Relaxed structures from a DFT study of a free-standing (100) film of 6 cation layers cut from polar orthorhombic (Pca21) HfO2; polar axis c, with 2 H2O taken up on each face per 25 Å² cell

They can include metastable forms, forms that only their symmetry keeps from distorting, and reference structures, such as a clean host or a free molecule. Many lattices were held, and may come from another functional. Learned potentials proposed many of the starting structures, and made any amorphous part.

A film (8 H, 12 Hf and 28 O atoms), relaxed in r2SCAN+rVV10:
48
Lattice="5.0147 0 0 0 5.0381 0 0 0 31.9" pbc="T T F"
H 4.972 2.591 7.011
O 0.108 3.497 7.302
H 2.621 0.344 7.359
H 4.232 3.914 7.493
O 2.936 4.826 8.08
O 2.331 2.271 8.33
H 1.1 1.269 8.479
O 0.35 0.63 8.646
Hf 1.368 3.774 9.208
Hf 3.605 1.294 9.576
O 4.638 3.108 10.01
O 2.265 0.009 10.614
O 2.321 2.546 10.868
O 4.635 0.581 11.33
Hf 3.678 3.802 11.853
Hf 1.328 1.263 12.199
O 0.344 3.086 12.705
O 2.699 5.037 13.239
O 2.692 2.522 13.44
O 0.348 0.566 13.95
Hf 1.334 3.779 14.472
Hf 3.663 1.263 14.812
O 4.648 3.085 15.331
O 2.298 0.002 15.855
O 2.298 2.521 16.044
O 4.648 0.566 16.568
Hf 3.663 3.782 17.087
Hf 1.334 1.26 17.427
O 0.349 3.086 17.949
O 2.693 0.004 18.459
O 2.699 2.519 18.66
O 0.345 0.568 19.194
Hf 1.329 3.783 19.7
Hf 3.679 1.284 20.046
O 4.636 3.102 20.569
O 2.322 0.028 21.031
O 2.267 2.529 21.284
O 4.639 0.591 21.889
Hf 3.607 3.815 22.323
Hf 1.37 1.257 22.691
O 0.352 3.152 23.252
H 1.102 3.79 23.42
O 2.333 4.792 23.569
O 2.938 2.309 23.819
H 4.234 1.399 24.406
H 2.623 2.866 24.539
O 0.11 0.981 24.597
H 4.974 0.075 24.889

A film (8 H, 12 Hf and 28 O atoms), relaxed in r2SCAN+rVV10:
48
Lattice="5.0147 0 0 0 5.0381 0 0 0 32.3" pbc="T T F"
H 0.572 3.386 7.017
O 0.135 3.378 7.873
H 3.302 2.73 7.977
H 3.746 4.45 8.216
H 0.769 1.107 8.379
O 2.609 2.418 8.586
O 2.979 4.918 8.608
O 0.49 0.71 9.215
Hf 1.366 3.781 9.564
Hf 3.63 1.255 10.055
O 4.666 3.129 10.476
O 2.255 5.017 11.092
O 2.311 2.507 11.183
O 4.635 0.579 11.749
Hf 3.676 3.77 12.246
Hf 1.348 1.246 12.609
O 0.369 3.087 13.109
O 2.728 5.026 13.667
O 2.715 2.505 13.804
O 0.374 0.563 14.354
Hf 1.349 3.766 14.865
Hf 3.677 1.246 15.211
O 4.655 3.08 15.723
O 2.307 5.026 16.264
O 2.309 2.505 16.426
O 4.658 0.557 16.964
Hf 3.676 3.767 17.48
Hf 1.349 1.243 17.822
O 0.365 3.073 18.34
O 2.71 5.026 18.858
O 2.714 2.502 19.049
O 0.36 0.553 19.588
Hf 1.343 3.765 20.092
Hf 3.692 1.265 20.44
O 4.649 3.085 20.96
O 2.334 0.01 21.426
O 2.279 2.51 21.676
O 4.651 0.573 22.282
Hf 3.619 3.796 22.715
Hf 1.383 1.237 23.084
O 0.363 3.132 23.645
H 1.114 3.77 23.813
O 2.345 4.772 23.962
O 2.95 2.289 24.211
H 4.248 1.378 24.801
H 2.634 2.846 24.931
O 0.123 0.961 24.993
H 4.987 0.055 25.283

A film (8 H, 12 Hf and 28 O atoms), relaxed in r2SCAN+rVV10:
48
Lattice="5.0147 0 0 0 5.0381 0 0 0 32.3" pbc="T T F"
H 4.993 2.591 6.987
H 2.64 0.346 7.339
O 0.13 3.498 7.276
H 4.255 3.915 7.468
O 2.956 4.827 8.059
O 2.352 2.271 8.309
H 1.12 1.269 8.457
O 0.37 0.631 8.623
Hf 1.389 3.775 9.187
Hf 3.626 1.294 9.556
O 4.659 3.109 9.989
O 2.287 0.008 10.596
O 2.342 2.545 10.848
O 4.657 0.581 11.311
Hf 3.7 3.801 11.834
Hf 1.35 1.262 12.182
O 0.367 3.087 12.686
O 2.721 5.036 13.224
O 2.716 2.521 13.419
O 0.372 0.567 13.934
Hf 1.357 3.777 14.454
Hf 3.684 1.262 14.797
O 4.668 3.088 15.313
O 2.319 5.037 15.848
O 2.317 2.519 16.019
O 4.666 0.573 16.555
Hf 3.687 3.779 17.068
Hf 1.357 1.26 17.415
O 0.382 3.093 17.927
O 2.722 0 18.468
O 2.736 2.519 18.62
O 0.374 0.577 19.176
Hf 1.361 3.779 19.674
Hf 3.686 1.266 20.036
O 4.652 3.105 20.534
O 2.334 0.005 21.081
O 2.256 2.518 21.208
O 4.666 0.605 21.825
Hf 3.653 3.78 22.231
Hf 1.375 1.256 22.717
O 0.471 3.232 23.113
O 2.996 2.387 23.678
O 2.621 4.915 23.694
H 3.644 1.796 24.112
H 0.312 3.06 24.056
H 2.233 4.251 24.272
O 0.333 1.119 24.506
H 0.747 0.814 25.313
